Relaxed structures from a DFT study of the reaction O-H* + InMe3 → O-InMe2* + CH4 (first ligand exchange) on Si(100)-(2×1), with one OH and one H on each dimer, and every OH on the same side of the row

They can include metastable forms, forms that only their symmetry keeps from distorting, and reference structures, such as a clean host or a free molecule. Many lattices were held, and may come from another functional. Learned potentials proposed many of the starting structures, and made any amorphous part.

A slab (2 C, 29 H, 1 In, 4 O and 56 Si atoms), relaxed in r2SCAN+rVV10 with the first 32 atoms held:
92
Lattice="10.8715 0 0 0 10.8715 0 0 0 27.5" pbc="T T F"
H 0.806 0.806 6.006
H 6.239 0.804 6
H 1.912 1.912 6.006
H 7.35 1.914 6
H 3.524 3.524 6.006
H 8.957 3.522 6
H 4.63 4.63 6.006
H 10.068 4.632 6
H 0.804 6.239 6
H 6.242 6.242 6.006
H 7.348 7.348 6.006
H 1.914 7.35 6
H 3.522 8.957 6
H 8.959 8.959 6.006
H 4.632 10.068 6
H 10.066 10.066 6.006
Si 0 0 6.928
Si 5.436 0 6.928
Si 2.718 2.718 6.928
Si 8.154 2.718 6.928
Si 0 5.436 6.928
Si 5.436 5.436 6.928
Si 2.718 8.154 6.928
Si 8.154 8.154 6.928
Si 4.077 1.359 8.287
Si 9.513 1.359 8.287
Si 1.359 4.077 8.287
Si 6.795 4.077 8.287
Si 4.077 6.795 8.287
Si 9.513 6.795 8.287
Si 1.359 9.513 8.287
Si 6.795 9.513 8.287
Si 8.132 0.022 9.644
Si 5.463 2.694 9.64
Si 10.849 2.741 9.642
Si 8.175 5.413 9.642
Si 2.694 5.459 9.641
Si 0.018 8.138 9.644
Si 5.413 8.178 9.642
Si 2.739 10.848 9.64
Si 1.354 1.354 10.915
Si 4.078 4.074 10.91
Si 6.795 6.798 10.918
Si 9.512 9.519 10.93
Si 6.799 1.36 11.08
Si 9.509 4.075 11.077
Si 1.356 6.798 11.073
Si 4.077 9.514 11.076
Si 2.736 2.695 12.219
Si 5.442 5.426 12.23
Si 8.164 8.141 12.242
Si 0.002 0.006 12.253
Si 8.166 2.707 12.483
Si 0.003 5.434 12.466
Si 2.713 8.157 12.47
Si 5.442 10.867 12.473
Si 4.007 1.412 13.723
Si 1.415 3.966 13.676
Si 6.732 4.142 13.714
Si 4.146 6.725 13.708
Si 9.452 6.856 13.733
Si 6.865 9.431 13.718
Si 1.295 9.587 13.727
Si 9.601 1.301 13.755
Si 2.211 0.507 14.944
Si 4.938 3.214 14.917
Si 3.208 4.9 14.86
Si 7.649 5.932 14.934
Si 5.932 7.638 14.939
Si 10.371 8.663 14.933
Si 8.646 10.365 14.939
Si 0.505 2.244 15.027
H 2.612 0.104 16.328
H 5.286 2.883 16.332
H 7.994 5.559 16.339
H 10.738 8.309 16.338
O 2.649 5.285 16.432
O 0.147 2.733 16.518
O 5.397 8.011 16.476
O 8.115 10.731 16.479
H 3.166 5.959 16.892
H 8.662 0.487 16.964
H 5.931 8.653 16.956
H 10.361 5.963 17.3
H 3.221 2.203 17.83
In 1.182 3.966 17.864
C 10.708 5.58 18.261
C 2.763 2.753 18.654
H 9.844 5.221 18.825
H 0.314 6.388 18.817
H 3.526 3.358 19.146
H 2.363 2.033 19.371
